Relaxed structures from a DFT study of these cases:
- a 2-atom In cluster on α-cristobalite SiO2(101) with 4.9 single silanols per nm²
- a single In adatom on α-cristobalite SiO2(101) with 4.9 single silanols per nm²
- a 3-atom In cluster on α-cristobalite SiO2(101) with 4.9 single silanols per nm²
- a 4-atom In cluster on α-cristobalite SiO2(101) with 4.9 single silanols per nm²
- a 5-atom In cluster on α-cristobalite SiO2(101) with 4.9 single silanols per nm²
- a 6-atom In cluster on α-cristobalite SiO2(101) with 4.9 single silanols per nm²

They can include metastable forms and reference structures, such as a clean host or a free molecule. Learned potentials proposed many of the starting structures, and made any amorphous part.

A slab (H16In3O64Si32, net moment 1 μB), relaxed in r2SCAN+rVV10 with the first 40 atoms held:
115
Lattice="12.8567 0 0 -2.0524 12.6918 0 0 0 26.8" pbc="T T F"
H 7.08 2.814 2
H 3.353 5.987 2
H -0.375 9.16 2
H 8.755 12.333 2
H 1.73 0.184 2.474
H 10.859 3.357 2.474
H 7.132 6.53 2.474
H 3.405 9.703 2.474
O 5.86 1.102 3.332
O 2.133 4.275 3.332
O 11.262 7.448 3.332
O 7.535 10.621 3.332
Si 6.589 2.542 3.355
Si 2.862 5.715 3.355
Si -0.866 8.888 3.355
Si 8.264 12.061 3.355
Si 2.254 0.294 3.843
O 9.267 0.518 3.774
Si 11.383 3.467 3.843
O 5.539 3.691 3.774
Si 7.656 6.64 3.843
O 1.812 6.864 3.774
Si 3.929 9.813 3.843
O 10.941 10.037 3.774
O 0 2.816 3.898
O 9.129 5.989 3.898
O 5.402 9.162 3.898
O 1.675 12.335 3.898
Si 5.232 0.017 4.345
O 2.383 1.84 4.29
Si 1.505 3.19 4.345
O 11.512 5.013 4.29
Si 10.634 6.363 4.345
O 7.785 8.186 4.29
Si 6.907 9.536 4.345
O 4.058 11.359 4.29
O 7.806 2.578 4.414
O 4.078 5.75 4.414
O 0.351 8.923 4.414
O 9.48 12.096 4.414
Si 1.646 8.063 4.849
Si 9.106 1.721 4.855
O 10.409 2.675 4.863
Si 5.377 4.892 4.853
O 6.679 5.849 4.865
O 2.954 9.014 4.867
Si 10.783 11.239 4.854
O -0.774 12.196 4.864
O 5.253 0.661 5.82
O 1.54 3.839 5.819
O 10.677 7.011 5.818
O 6.897 10.145 5.845
O 5.185 4.314 6.35
O 1.402 7.478 6.333
O 8.923 1.168 6.363
O 10.613 10.675 6.36
O 0.107 2.145 7.211
O 9.206 5.337 7.199
O 1.811 11.646 7.248
Si 4.607 0.394 7.269
Si 0.875 3.57 7.258
Si 10.007 6.743 7.252
Si 6.272 9.939 7.322
O 5.463 8.536 7.353
O 3.56 1.579 7.611
O -0.161 4.759 7.598
O 8.988 7.95 7.59
O 5.298 11.169 7.685
Si 9.414 1.385 7.894
Si 5.663 4.508 7.885
Si 1.917 7.648 7.856
Si -1.746 10.88 7.891
O 3.382 6.986 8.003
O 10.886 0.767 8.121
O 7.146 3.917 8.111
O -0.275 10.273 8.133
O 9.54 2.952 8.276
O 5.761 6.069 8.29
O 2.074 9.204 8.254
O -1.652 12.441 8.29
O 5.772 0.451 8.381
Si 12.433 1.134 8.369
O 2.035 3.592 8.384
Si 8.685 4.317 8.354
O 11.155 6.75 8.387
Si 4.89 7.427 8.38
O 7.478 9.932 8.405
Si 1.283 10.606 8.384
Si 3.345 2.714 8.748
Si 8.803 9.076 8.731
O 4.628 3.698 8.829
Si -0.388 5.876 8.751
O 0.886 6.87 8.834
O 10.062 10.081 8.834
Si 5.045 12.317 8.812
O 8.371 0.624 8.861
O -0.203 1.861 9.814
O 8.884 5.06 9.797
O 5.012 8.099 9.855
O 1.524 11.267 9.85
H 0.682 1.773 10.194
O 2.984 2.023 10.176
H 9.77 4.995 10.18
O -0.738 5.149 10.163
H 8.652 7.358 10.172
O 8.607 8.326 10.179
H 2.427 11.229 10.197
H -0.415 4.248 10.289
O 4.664 11.698 10.254
H 3.429 1.2 10.406
H 4.755 7.585 10.624
H 5.373 11.394 10.858
In 8.602 11.762 11.64
In 7.16 9.096 12.178
In 6.62 11.525 13.676

A slab (H16In3O64Si32, net moment 1 μB), relaxed in r2SCAN+rVV10 with the first 40 atoms held:
115
Lattice="12.8567 0 0 -2.0524 12.6918 0 0 0 26.8" pbc="T T F"
H 7.08 2.814 2
H 3.353 5.987 2
H -0.375 9.16 2
H 8.755 12.333 2
H 1.73 0.184 2.474
H 10.859 3.357 2.474
H 7.132 6.53 2.474
H 3.405 9.703 2.474
O 5.86 1.102 3.332
O 2.133 4.275 3.332
O 11.262 7.448 3.332
O 7.535 10.621 3.332
Si 6.589 2.542 3.355
Si 2.862 5.715 3.355
Si -0.866 8.888 3.355
Si 8.264 12.061 3.355
Si 2.254 0.294 3.843
O 9.267 0.518 3.774
Si 11.383 3.467 3.843
O 5.539 3.691 3.774
Si 7.656 6.64 3.843
O 1.812 6.864 3.774
Si 3.929 9.813 3.843
O 10.941 10.037 3.774
O 0 2.816 3.898
O 9.129 5.989 3.898
O 5.402 9.162 3.898
O 1.675 12.335 3.898
Si 5.232 0.017 4.345
O 2.383 1.84 4.29
Si 1.505 3.19 4.345
O 11.512 5.013 4.29
Si 10.634 6.363 4.345
O 7.785 8.186 4.29
Si 6.907 9.536 4.345
O 4.058 11.359 4.29
O 7.806 2.578 4.414
O 4.078 5.75 4.414
O 0.351 8.923 4.414
O 9.48 12.096 4.414
Si 9.106 1.722 4.841
Si 1.651 8.064 4.85
O 10.408 2.675 4.866
Si 5.376 4.892 4.85
O 6.68 5.846 4.863
O 2.951 9.024 4.864
Si 10.778 11.237 4.85
O -0.774 12.191 4.865
O 5.245 0.648 5.832
O 1.517 3.84 5.821
O 10.676 6.993 5.828
O 6.92 10.186 5.825
O 8.922 1.126 6.331
O 5.178 4.306 6.341
O 1.474 7.472 6.34
O 10.577 10.651 6.342
Si 4.642 0.427 7.31
O 0.181 2.155 7.303
Si 0.913 3.599 7.295
O 9.259 5.355 7.307
Si 10.059 6.76 7.296
O 5.571 8.492 7.281
Si 6.321 9.921 7.298
O 1.814 11.701 7.34
O 9.046 7.97 7.628
O 3.64 1.63 7.684
O -0.124 4.779 7.667
O 5.283 11.1 7.695
Si 9.49 1.346 7.825
Si 5.738 4.497 7.849
Si 2.012 7.667 7.855
Si -1.735 10.835 7.855
O 10.949 0.698 8.023
O 7.201 3.83 7.994
O 3.487 7.041 8.039
O -0.269 10.175 8.014
O 9.604 2.903 8.217
O 5.888 6.059 8.226
O 2.132 9.234 8.23
O -1.578 12.396 8.236
O 5.857 0.447 8.383
Si 12.482 1.072 8.371
O 2.113 3.645 8.372
Si 8.72 4.253 8.357
O 11.234 6.782 8.402
Si 5.02 7.415 8.367
O 7.515 9.971 8.385
Si 1.256 10.582 8.361
O 8.472 0.569 8.825
Si 3.414 2.793 8.796
Si -0.299 5.931 8.803
O 0.985 6.91 8.839
Si 8.816 9.094 8.77
Si 5.122 12.292 8.771
O 4.72 3.747 8.856
O 10.101 10.077 8.855
O 8.904 4.904 9.836
O 1.439 11.223 9.848
O 12.551 1.662 9.88
O 5.134 8.035 9.862
O 3.04 2.18 10.249
H 6.022 8.153 10.221
O 8.463 8.395 10.195
H 0.563 1.861 10.251
O -0.446 5.316 10.29
O 5.023 11.781 10.314
H 8.878 7.55 10.392
H 11.628 4.788 10.47
H 4.314 11.174 10.549
H 8.698 4.309 10.585
H 1.047 10.759 10.59
H 3.747 1.783 10.775
In 9.431 0.993 11.578
In 6.498 1.841 11.795
In 8.6 3.061 13.392

A slab (H16In3O64Si32, net moment 1 μB), relaxed in PBEsol with the first 40 atoms held:
115
Lattice="12.8567 0 0 -2.0524 12.6918 0 0 0 26.8" pbc="T T F"
H 7.08 2.814 2
H 3.353 5.987 2
H -0.375 9.16 2
H 8.755 12.333 2
H 1.73 0.184 2.474
H 10.859 3.357 2.474
H 7.132 6.53 2.474
H 3.405 9.703 2.474
O 5.86 1.102 3.332
O 2.133 4.275 3.332
O 11.262 7.448 3.332
O 7.535 10.621 3.332
Si 6.589 2.542 3.355
Si 2.862 5.715 3.355
Si -0.866 8.888 3.355
Si 8.264 12.061 3.355
Si 2.254 0.294 3.843
O 9.267 0.518 3.774
Si 11.383 3.467 3.843
O 5.539 3.691 3.774
Si 7.656 6.64 3.843
O 1.812 6.864 3.774
Si 3.929 9.813 3.843
O 10.941 10.037 3.774
O 0 2.816 3.898
O 9.129 5.989 3.898
O 5.402 9.162 3.898
O 1.675 12.335 3.898
Si 5.232 0.017 4.345
O 2.383 1.84 4.29
Si 1.505 3.19 4.345
O 11.512 5.013 4.29
Si 10.634 6.363 4.345
O 7.785 8.186 4.29
Si 6.907 9.536 4.345
O 4.058 11.359 4.29
O 7.806 2.578 4.414
O 4.078 5.75 4.414
O 0.351 8.923 4.414
O 9.48 12.096 4.414
Si 1.65 8.065 4.847
Si 9.107 1.718 4.875
O 10.415 2.675 4.88
Si 5.378 4.893 4.871
O 6.688 5.844 4.88
O 2.959 9.019 4.884
Si 10.787 11.236 4.867
O -0.769 12.2 4.878
O 5.253 0.662 5.831
O 1.5 3.837 5.835
O 10.67 6.979 5.842
O 6.955 10.132 5.856
O 1.396 7.465 6.328
O 8.918 1.176 6.397
O 5.153 4.37 6.393
O 10.654 10.649 6.375
Si 4.611 0.414 7.292
O 0.081 2.153 7.279
Si 0.855 3.575 7.296
O 9.185 5.34 7.301
Si 9.992 6.749 7.29
O 5.529 8.464 7.326
Si 6.326 9.879 7.327
O 1.777 11.681 7.289
O 3.581 1.61 7.649
O 8.998 7.986 7.596
O 5.301 11.103 7.633
O -0.188 4.762 7.682
Si 1.962 7.67 7.83
Si 9.394 1.36 7.949
Si 5.65 4.536 7.938
Si -1.734 10.873 7.92
O 3.409 6.971 7.98
O 7.119 3.884 8.108
O 10.871 0.742 8.184
O 2.137 9.233 8.203
O -0.261 10.258 8.241
O -1.63 12.442 8.289
O 5.791 0.434 8.405
Si 12.423 1.119 8.436
O 9.489 2.919 8.388
O 2.035 3.627 8.407
Si 8.648 4.304 8.445
O 5.775 6.079 8.432
O 11.156 6.764 8.431
Si 4.898 7.449 8.428
Si 1.306 10.609 8.419
O 7.463 9.888 8.487
Si 3.337 2.743 8.791
Si -0.354 5.941 8.78
O 0.921 6.936 8.839
Si 8.824 9.054 8.821
Si 5.042 12.226 8.775
O 8.364 0.535 8.904
O 4.622 3.723 8.901
O 10.074 10.095 8.876
O -0.221 1.772 9.913
O 8.887 4.934 9.928
O 4.917 8.25 9.851
O 1.646 11.197 9.92
H 8.65 5.87 10.083
H 2.618 11.307 10.084
H 0.71 1.866 10.202
O 2.925 2.054 10.218
O 8.685 8.25 10.226
O 4.603 11.486 10.174
O -0.422 5.392 10.331
H 4.941 10.576 10.307
H 3.384 1.235 10.47
H 11.745 4.736 10.546
H 4.271 7.973 10.543
H 9.482 8.293 10.832
In -1.036 8.166 11.84
In 1.595 6.474 11.916
In 1.961 9.233 12.169

A slab (H16In3O64Si32, net moment 1 μB), relaxed in rev-vdW-DF2 with the first 40 atoms held:
115
Lattice="12.8567 0 0 -2.0524 12.6918 0 0 0 26.8" pbc="T T F"
H 7.08 2.814 2
H 3.353 5.987 2
H -0.375 9.16 2
H 8.755 12.333 2
H 1.73 0.184 2.474
H 10.859 3.357 2.474
H 7.132 6.53 2.474
H 3.405 9.703 2.474
O 5.86 1.102 3.332
O 2.133 4.275 3.332
O 11.262 7.448 3.332
O 7.535 10.621 3.332
Si 6.589 2.542 3.355
Si 2.862 5.715 3.355
Si -0.866 8.888 3.355
Si 8.264 12.061 3.355
Si 2.254 0.294 3.843
O 9.267 0.518 3.774
Si 11.383 3.467 3.843
O 5.539 3.691 3.774
Si 7.656 6.64 3.843
O 1.812 6.864 3.774
Si 3.929 9.813 3.843
O 10.941 10.037 3.774
O 0 2.816 3.898
O 9.129 5.989 3.898
O 5.402 9.162 3.898
O 1.675 12.335 3.898
Si 5.232 0.017 4.345
O 2.383 1.84 4.29
Si 1.505 3.19 4.345
O 11.512 5.013 4.29
Si 10.634 6.363 4.345
O 7.785 8.186 4.29
Si 6.907 9.536 4.345
O 4.058 11.359 4.29
O 7.806 2.578 4.414
O 4.078 5.75 4.414
O 0.351 8.923 4.414
O 9.48 12.096 4.414
Si 9.106 1.715 4.877
O 10.416 2.675 4.891
Si 5.376 4.89 4.874
O 6.689 5.845 4.891
Si 1.649 8.062 4.856
O 2.961 9.018 4.893
Si 10.785 11.234 4.872
O -0.767 12.199 4.889
O 5.25 0.666 5.836
O 1.511 3.844 5.835
O 10.665 6.995 5.84
O 6.951 10.152 5.852
O 1.399 7.446 6.337
O 8.903 1.148 6.389
O 5.147 4.333 6.386
O 10.631 10.637 6.377
Si 4.609 0.409 7.3
O 0.11 2.132 7.273
Si 0.863 3.571 7.295
O 9.206 5.327 7.293
Si 9.993 6.753 7.293
O 5.539 8.454 7.302
Si 6.313 9.887 7.321
O 1.793 11.661 7.295
O 8.978 7.973 7.621
O 5.272 11.095 7.647
O 3.564 1.598 7.663
O -0.201 4.748 7.669
Si 1.981 7.637 7.84
Si 9.418 1.327 7.931
Si 5.678 4.495 7.921
Si -1.723 10.847 7.917
O 3.435 6.935 7.976
O 10.895 0.683 8.12
O 7.147 3.828 8.067
O 2.164 9.203 8.216
O -0.253 10.198 8.189
O -1.585 12.418 8.292
O 5.79 0.442 8.419
Si 12.438 1.084 8.416
O 9.546 2.893 8.354
O 2.04 3.633 8.416
Si 8.675 4.263 8.419
O 5.828 6.05 8.387
O 11.167 6.775 8.428
Si 4.935 7.414 8.402
Si 1.309 10.573 8.412
O 7.457 9.906 8.481
Si 3.342 2.743 8.805
Si -0.356 5.923 8.781
Si 8.81 9.064 8.832
Si 5.042 12.231 8.793
O 8.385 0.522 8.902
O 4.647 3.704 8.904
O 0.94 6.899 8.853
O 10.078 10.086 8.885
O 4.983 8.201 9.834
O -0.273 1.747 9.902
O 8.896 4.874 9.919
O 1.579 11.16 9.927
H 8.598 5.784 10.106
H 2.532 11.273 10.145
H 0.636 1.831 10.25
O 2.935 2.071 10.246
O 4.626 11.519 10.214
O -0.449 5.341 10.322
O 8.65 8.283 10.254
H 5.021 10.647 10.407
H 11.716 4.68 10.509
H 3.454 1.315 10.565
H 4.405 7.884 10.563
H 9.428 8.328 10.869
In -0.941 8.11 11.924
In 1.703 6.234 11.973
In 2.113 9.055 12.357

A slab (H16In3O64Si32, net moment 1 μB), relaxed in PBEsol with the first 40 atoms held:
115
Lattice="12.8567 0 0 -2.0524 12.6918 0 0 0 26.8" pbc="T T F"
H 7.08 2.814 2
H 3.353 5.987 2
H -0.375 9.16 2
H 8.755 12.333 2
H 1.73 0.184 2.474
H 10.859 3.357 2.474
H 7.132 6.53 2.474
H 3.405 9.703 2.474
O 5.86 1.102 3.332
O 2.133 4.275 3.332
O 11.262 7.448 3.332
O 7.535 10.621 3.332
Si 6.589 2.542 3.355
Si 2.862 5.715 3.355
Si -0.866 8.888 3.355
Si 8.264 12.061 3.355
Si 2.254 0.294 3.843
O 9.267 0.518 3.774
Si 11.383 3.467 3.843
O 5.539 3.691 3.774
Si 7.656 6.64 3.843
O 1.812 6.864 3.774
Si 3.929 9.813 3.843
O 10.941 10.037 3.774
O 0 2.816 3.898
O 9.129 5.989 3.898
O 5.402 9.162 3.898
O 1.675 12.335 3.898
Si 5.232 0.017 4.345
O 2.383 1.84 4.29
Si 1.505 3.19 4.345
O 11.512 5.013 4.29
Si 10.634 6.363 4.345
O 7.785 8.186 4.29
Si 6.907 9.536 4.345
O 4.058 11.359 4.29
O 7.806 2.578 4.414
O 4.078 5.75 4.414
O 0.351 8.923 4.414
O 9.48 12.096 4.414
Si 9.108 1.72 4.87
O 10.415 2.677 4.879
Si 5.38 4.89 4.868
O 6.685 5.851 4.881
Si 1.647 8.063 4.864
O 2.961 9.013 4.884
Si 10.787 11.239 4.869
O -0.767 12.198 4.88
O 5.255 0.665 5.826
O 1.546 3.841 5.825
O 10.678 7.009 5.827
O 6.887 10.129 5.862
O 8.933 1.179 6.392
O 5.194 4.321 6.379
O 1.387 7.498 6.363
O 10.625 10.694 6.394
O 0.087 2.148 7.219
O 9.163 5.357 7.215
Si 4.605 0.393 7.279
Si 0.866 3.575 7.263
Si 9.992 6.754 7.263
O 1.822 11.631 7.263
O 5.442 8.548 7.426
Si 6.268 9.948 7.353
O 3.533 1.571 7.603
O -0.177 4.772 7.584
O 8.987 7.983 7.591
O 5.3 11.196 7.702
Si 9.402 1.413 7.937
Si 5.643 4.512 7.933
Si 1.888 7.656 7.901
Si -1.75 10.909 7.939
O 3.353 6.981 8.047
O 10.875 0.794 8.208
O 7.132 3.932 8.202
O -0.276 10.308 8.219
O 9.537 2.985 8.32
O 2.058 9.207 8.335
O 5.768 0.487 8.397
Si 12.43 1.173 8.425
O 2.023 3.608 8.402
Si 8.676 4.354 8.409
O 5.734 6.074 8.357
O 11.136 6.757 8.414
Si 4.857 7.435 8.449
O 7.477 9.957 8.443
Si 1.294 10.634 8.447
O -1.658 12.471 8.353
Si 3.32 2.695 8.76
Si -0.413 5.859 8.769
Si 8.801 9.085 8.763
Si 5.032 12.332 8.847
O 8.357 0.654 8.915
O 4.608 3.679 8.872
O 0.86 6.863 8.884
O 10.056 10.104 8.887
O 8.929 5.115 9.844
O -0.16 1.937 9.854
O 4.964 8.091 9.94
O 1.579 11.338 9.895
H 0.773 1.886 10.164
O 2.915 1.971 10.173
H -0.512 4.148 10.221
O -0.794 5.084 10.16
H 9.857 5.058 10.164
H 8.673 7.333 10.187
O 8.597 8.313 10.207
H 2.518 11.33 10.195
H 3.272 1.074 10.321
O 4.601 11.709 10.281
H 4.634 7.575 10.693
H 5.306 11.381 10.916
In 8.416 11.799 11.774
In 7.084 9.149 12.139
In 6.354 11.345 13.717

A slab (H16In3O64Si32, net moment 1 μB), relaxed in rev-vdW-DF2 with the first 40 atoms held:
115
Lattice="12.8567 0 0 -2.0524 12.6918 0 0 0 26.8" pbc="T T F"
H 7.08 2.814 2
H 3.353 5.987 2
H -0.375 9.16 2
H 8.755 12.333 2
H 1.73 0.184 2.474
H 10.859 3.357 2.474
H 7.132 6.53 2.474
H 3.405 9.703 2.474
O 5.86 1.102 3.332
O 2.133 4.275 3.332
O 11.262 7.448 3.332
O 7.535 10.621 3.332
Si 6.589 2.542 3.355
Si 2.862 5.715 3.355
Si -0.866 8.888 3.355
Si 8.264 12.061 3.355
Si 2.254 0.294 3.843
O 9.267 0.518 3.774
Si 11.383 3.467 3.843
O 5.539 3.691 3.774
Si 7.656 6.64 3.843
O 1.812 6.864 3.774
Si 3.929 9.813 3.843
O 10.941 10.037 3.774
O 0 2.816 3.898
O 9.129 5.989 3.898
O 5.402 9.162 3.898
O 1.675 12.335 3.898
Si 5.232 0.017 4.345
O 2.383 1.84 4.29
Si 1.505 3.19 4.345
O 11.512 5.013 4.29
Si 10.634 6.363 4.345
O 7.785 8.186 4.29
Si 6.907 9.536 4.345
O 4.058 11.359 4.29
O 7.806 2.578 4.414
O 4.078 5.75 4.414
O 0.351 8.923 4.414
O 9.48 12.096 4.414
Si 9.107 1.717 4.874
O 10.417 2.676 4.89
Si 5.378 4.887 4.872
O 6.687 5.85 4.891
Si 1.646 8.06 4.868
O 2.962 9.014 4.893
Si 10.784 11.235 4.874
O -0.766 12.197 4.89
O 5.256 0.665 5.832
O 1.545 3.847 5.829
O 10.68 7.016 5.829
O 6.897 10.149 5.858
O 8.914 1.156 6.389
O 5.176 4.301 6.377
O 1.381 7.47 6.359
O 10.607 10.664 6.389
O 0.109 2.134 7.229
O 9.208 5.328 7.227
Si 4.605 0.391 7.288
Si 0.873 3.573 7.273
Si 10.005 6.749 7.272
Si 6.268 9.941 7.345
O 1.818 11.626 7.272
O 5.467 8.521 7.382
O 3.534 1.571 7.624
O -0.184 4.759 7.611
O 8.972 7.957 7.605
O 5.273 11.17 7.705
Si 9.422 1.367 7.927
Si 5.67 4.486 7.921
Si 1.923 7.625 7.886
Si -1.737 10.866 7.928
O 3.389 6.935 8.003
O 10.896 0.722 8.15
O 7.158 3.872 8.141
O -0.266 10.23 8.169
O 9.579 2.941 8.319
O 5.792 6.052 8.34
O 2.109 9.184 8.301
O -1.611 12.434 8.334
O 5.768 0.475 8.417
Si 12.445 1.122 8.404
O 2.031 3.611 8.416
Si 8.697 4.303 8.397
O 11.155 6.774 8.421
Si 4.891 7.406 8.416
O 7.473 9.957 8.444
Si 1.298 10.588 8.428
Si 3.333 2.702 8.783
Si -0.399 5.868 8.788
Si 8.792 9.073 8.774
O 8.379 0.614 8.916
O 4.632 3.678 8.883
O 0.896 6.85 8.89
O 10.061 10.085 8.893
Si 5.034 12.312 8.857
O -0.204 1.861 9.86
O 8.887 5.05 9.853
O 4.973 8.082 9.903
O 1.532 11.261 9.903
H 0.7 1.788 10.23
O 2.945 1.995 10.212
H 9.789 4.993 10.229
O -0.774 5.121 10.199
H 8.64 7.343 10.223
O 8.59 8.321 10.229
H 2.449 11.228 10.248
H -0.467 4.2 10.302
O 4.636 11.687 10.304
H 3.36 1.138 10.415
H 4.698 7.551 10.667
H 5.355 11.388 10.929
In 8.571 11.767 11.756
In 7.064 9.124 12.314
In 6.463 11.572 13.777

A slab (H16In4O64Si32, net moment 2 μB), relaxed in r2SCAN+rVV10 with the first 40 atoms held:
116
Lattice="12.8567 0 0 -2.0524 12.6918 0 0 0 26.8" pbc="T T F"
H 7.08 2.814 2
H 3.353 5.987 2
H -0.375 9.16 2
H 8.755 12.333 2
H 1.73 0.184 2.474
H 10.859 3.357 2.474
H 7.132 6.53 2.474
H 3.405 9.703 2.474
O 5.86 1.102 3.332
O 2.133 4.275 3.332
O 11.262 7.448 3.332
O 7.535 10.621 3.332
Si 6.589 2.542 3.355
Si 2.862 5.715 3.355
Si -0.866 8.888 3.355
Si 8.264 12.061 3.355
Si 2.254 0.294 3.843
O 9.267 0.518 3.774
Si 11.383 3.467 3.843
O 5.539 3.691 3.774
Si 7.656 6.64 3.843
O 1.812 6.864 3.774
Si 3.929 9.813 3.843
O 10.941 10.037 3.774
O 0 2.816 3.898
O 9.129 5.989 3.898
O 5.402 9.162 3.898
O 1.675 12.335 3.898
Si 5.232 0.017 4.345
O 2.383 1.84 4.29
Si 1.505 3.19 4.345
O 11.512 5.013 4.29
Si 10.634 6.363 4.345
O 7.785 8.186 4.29
Si 6.907 9.536 4.345
O 4.058 11.359 4.29
O 7.806 2.578 4.414
O 4.078 5.75 4.414
O 0.351 8.923 4.414
O 9.48 12.096 4.414
Si 5.373 4.89 4.845
Si 9.103 1.72 4.855
O 10.409 2.672 4.864
O 6.679 5.842 4.867
Si 1.654 8.067 4.853
O 2.955 9.023 4.863
Si 10.779 11.239 4.856
O -0.773 12.191 4.864
O 5.291 0.662 5.815
O 1.514 3.809 5.839
O 10.661 6.965 5.844
O 6.923 10.19 5.821
O 5.122 4.287 6.319
O 8.889 1.171 6.359
O 1.49 7.509 6.36
O 10.585 10.678 6.36
Si 4.588 0.389 7.229
O 5.538 8.48 7.231
O 1.753 11.664 7.176
O 0.068 2.155 7.284
Si 0.864 3.564 7.295
O 9.237 5.307 7.315
Si 10.025 6.72 7.306
Si 6.278 9.924 7.271
O 3.549 1.588 7.524
O -0.129 4.787 7.649
O 9.011 7.936 7.631
O 5.237 11.101 7.643
Si 5.65 4.458 7.834
Si 9.374 1.348 7.895
Si 1.983 7.726 7.89
Si 11.071 10.873 7.896
O 7.117 3.807 7.979
O 10.841 0.709 8.079
O 3.453 7.109 8.136
O -0.306 10.265 8.105
O 5.798 6.022 8.211
O 9.489 2.898 8.341
O 2.089 9.291 8.28
Si 1.236 10.657 8.345
O -1.681 12.433 8.304
O 5.721 0.4 8.381
Si 12.369 1.108 8.399
O 2.037 3.551 8.416
Si 8.615 4.26 8.385
O 11.188 6.735 8.432
Si 5.016 7.427 8.351
O 7.455 9.947 8.38
Si 3.357 2.671 8.711
O 8.328 0.545 8.835
O 4.627 3.667 8.81
Si -0.31 5.927 8.792
O 0.935 6.951 8.837
Si 8.766 9.076 8.755
O 10.042 10.063 8.847
Si 4.998 12.254 8.763
O 8.686 5.005 9.828
O 5.296 8.058 9.831
O 1.441 11.417 9.779
O 12.453 1.781 9.873
H 3.268 0.877 10.052
O 3.113 1.835 10.098
H 6.231 8.113 10.092
O 8.37 8.377 10.174
H 2.309 11.316 10.193
O 4.62 11.603 10.203
H 0.449 1.852 10.317
O -0.373 5.269 10.277
H 11.909 4.508 10.409
H 8.799 7.545 10.402
H 8.051 4.734 10.513
H 5.222 10.975 10.611
In 4.722 5.924 11.817
In 5.889 3.323 12.137
In 1.996 4.98 12.16
In 3.151 2.349 12.793

A slab (H16In4O64Si32), relaxed in r2SCAN+rVV10 with the first 40 atoms held:
116
Lattice="12.8567 0 0 -2.0524 12.6918 0 0 0 26.8" pbc="T T F"
H 7.08 2.814 2
H 3.353 5.987 2
H -0.375 9.16 2
H 8.755 12.333 2
H 1.73 0.184 2.474
H 10.859 3.357 2.474
H 7.132 6.53 2.474
H 3.405 9.703 2.474
O 5.86 1.102 3.332
O 2.133 4.275 3.332
O 11.262 7.448 3.332
O 7.535 10.621 3.332
Si 6.589 2.542 3.355
Si 2.862 5.715 3.355
Si -0.866 8.888 3.355
Si 8.264 12.061 3.355
Si 2.254 0.294 3.843
O 9.267 0.518 3.774
Si 11.383 3.467 3.843
O 5.539 3.691 3.774
Si 7.656 6.64 3.843
O 1.812 6.864 3.774
Si 3.929 9.813 3.843
O 10.941 10.037 3.774
O 0 2.816 3.898
O 9.129 5.989 3.898
O 5.402 9.162 3.898
O 1.675 12.335 3.898
Si 5.232 0.017 4.345
O 2.383 1.84 4.29
Si 1.505 3.19 4.345
O 11.512 5.013 4.29
Si 10.634 6.363 4.345
O 7.785 8.186 4.29
Si 6.907 9.536 4.345
O 4.058 11.359 4.29
O 7.806 2.578 4.414
O 4.078 5.75 4.414
O 0.351 8.923 4.414
O 9.48 12.096 4.414
Si 9.104 1.72 4.846
Si 5.378 4.893 4.845
Si 1.651 8.068 4.846
O 10.408 2.673 4.864
O 6.679 5.848 4.865
O 2.955 9.021 4.864
Si 10.776 11.238 4.854
O -0.774 12.19 4.864
O 5.271 0.648 5.827
O 1.541 3.812 5.836
O 10.676 6.981 5.838
O 6.9 10.168 5.831
O 8.89 1.144 6.335
O 5.19 4.3 6.338
O 1.467 7.487 6.338
O 10.558 10.673 6.35
O 9.232 5.305 7.242
Si 4.654 0.386 7.289
O 0.148 2.12 7.284
Si 0.917 3.542 7.296
Si 10.036 6.71 7.292
O 5.554 8.504 7.346
Si 6.314 9.935 7.314
O 1.816 11.667 7.281
O 3.605 1.573 7.624
O -0.113 4.728 7.663
O 9.028 7.913 7.658
O 5.291 11.117 7.707
Si 9.454 1.325 7.84
Si 5.732 4.493 7.846
Si 1.98 7.678 7.859
Si -1.746 10.829 7.866
O 10.913 0.658 7.97
O -0.268 10.191 7.966
O 7.191 3.845 8.057
O 3.45 7.033 8.05
O 9.616 2.888 8.233
O 5.845 6.05 8.246
Si 8.73 4.233 8.35
O 2.114 9.234 8.271
O -1.626 12.379 8.308
O 5.83 0.443 8.391
Si 12.43 1.056 8.37
O 2.097 3.554 8.408
O 11.183 6.66 8.433
Si 4.98 7.407 8.383
O 7.529 9.964 8.373
Si 1.247 10.595 8.353
O 8.42 0.598 8.837
Si 3.426 2.711 8.752
O 4.705 3.708 8.831
Si -0.303 5.876 8.794
O 0.932 6.91 8.808
Si 8.811 9.07 8.774
O 10.118 10.016 8.85
Si 5.097 12.288 8.811
O 8.862 4.871 9.843
O 1.367 11.297 9.815
O 12.578 1.647 9.869
O 5.055 7.962 9.919
H -0.407 2.585 10.043
O 3.363 2.036 10.239
O -0.474 5.16 10.243
O 8.412 8.413 10.206
O 4.907 11.577 10.25
H 3.117 1.104 10.298
H 9.711 4.77 10.287
H 5.918 8.235 10.259
H 8.871 7.617 10.487
H 1.625 10.723 10.552
H 0.174 5.413 10.926
H 4.797 12.146 11.017
In 5.486 2.978 11.571
In 2.93 8.257 11.707
In 3.689 5.418 11.981
In 1.573 6.616 13.525
